Relaxed surfaces of TiRh3Ga2 (P-3m1)

Miller indices refer to the conventional cell with roughly a = 4.3 Å, c = 5.2 Å. A slab's termination, or an adsorbate's site, needn't be the most stable one. Unless it was free, the lattice is the bulk crystal's, which may come from another functional.

A (11-20) slab (8 Ga, 12 Rh and 4 Ti atoms), relaxed in RPBE:
24
Lattice="5.3445 0 0 0 7.5238 0 0 0 21.2158" pbc="T T F"
Ga 1.707 2.448 7.148
Ga 3.638 5.076 7.148
Ti 0 0 7.406
Rh 4.409 2.55 7.437
Rh 0.935 4.974 7.437
Rh 2.672 0 7.519
Ti 0 3.762 9.417
Rh 0.893 1.251 9.518
Ga 3.607 1.29 9.518
Ga 1.738 6.234 9.518
Rh 4.452 6.273 9.518
Rh 2.672 3.762 9.626
Rh 2.672 0 11.59
Ga 1.738 2.472 11.698
Rh 4.452 2.511 11.697
Rh 0.893 5.013 11.697
Ga 3.607 5.052 11.698
Ti 0 0 11.799
Rh 2.672 3.762 13.697
Rh 0.935 1.212 13.778
Ti 0 3.762 13.81
Rh 4.409 6.312 13.778
Ga 3.638 1.314 14.068
Ga 1.707 6.21 14.068

A (11-20) slab with CO added as an adsorbate (1 C, 8 Ga, 1 O, 12 Rh and 4 Ti atoms), relaxed in RPBE with the first 12 atoms held:
26
Lattice="5.3445 0 0 0 7.5238 0 0 0 21.2158" pbc="T T F"
Ga 1.707 2.448 5.898
Ga 3.638 5.076 5.898
Ti 0 0 6.156
Rh 4.409 2.55 6.187
Rh 0.935 4.974 6.187
Rh 2.672 0 6.269
Ti 0 3.762 8.167
Rh 0.893 1.251 8.268
Ga 3.607 1.29 8.268
Ga 1.738 6.234 8.268
Rh 4.452 6.273 8.268
Rh 2.672 3.762 8.376
Rh 2.672 0 10.33
Ti 0 0 10.506
Ga 1.742 2.477 10.456
Rh 4.428 2.547 10.481
Rh 0.916 4.977 10.481
Ga 3.602 5.047 10.455
Rh 0.909 1.219 12.505
Rh 4.436 6.304 12.505
Ti 5.341 3.763 12.583
Ga 3.636 1.243 12.733
Rh 2.671 3.763 12.708
Ga 1.709 6.281 12.733
C 2.672 3.765 14.578
O 2.674 3.769 15.741

A (11-20) slab with CO added as an adsorbate (1 C, 8 Ga, 1 O, 12 Rh and 4 Ti atoms), relaxed in RPBE with the first 12 atoms held:
26
Lattice="5.3445 0 0 0 7.5238 0 0 0 21.2158" pbc="T T F"
Ga 1.707 2.448 5.898
Ga 3.638 5.076 5.898
Ti 0 0 6.156
Rh 4.409 2.55 6.187
Rh 0.935 4.974 6.187
Rh 2.672 0 6.269
Ti 0 3.762 8.167
Rh 0.893 1.251 8.268
Ga 3.607 1.29 8.268
Ga 1.738 6.234 8.268
Rh 4.452 6.273 8.268
Rh 2.672 3.762 8.376
Ga 3.6 5.057 10.426
Rh 2.68 7.518 10.362
Ti 5.336 0.035 10.505
Ga 1.74 2.489 10.456
Rh 4.442 2.54 10.454
Rh 0.88 5.015 10.463
Rh 0.9 1.241 12.52
Rh 2.657 3.884 12.546
Ti 0.033 3.725 12.604
Rh 4.258 6.236 12.597
Ga 3.595 1.297 12.745
Ga 1.552 6.299 12.718
C 3.701 4.716 14.097
O 3.693 4.789 15.28
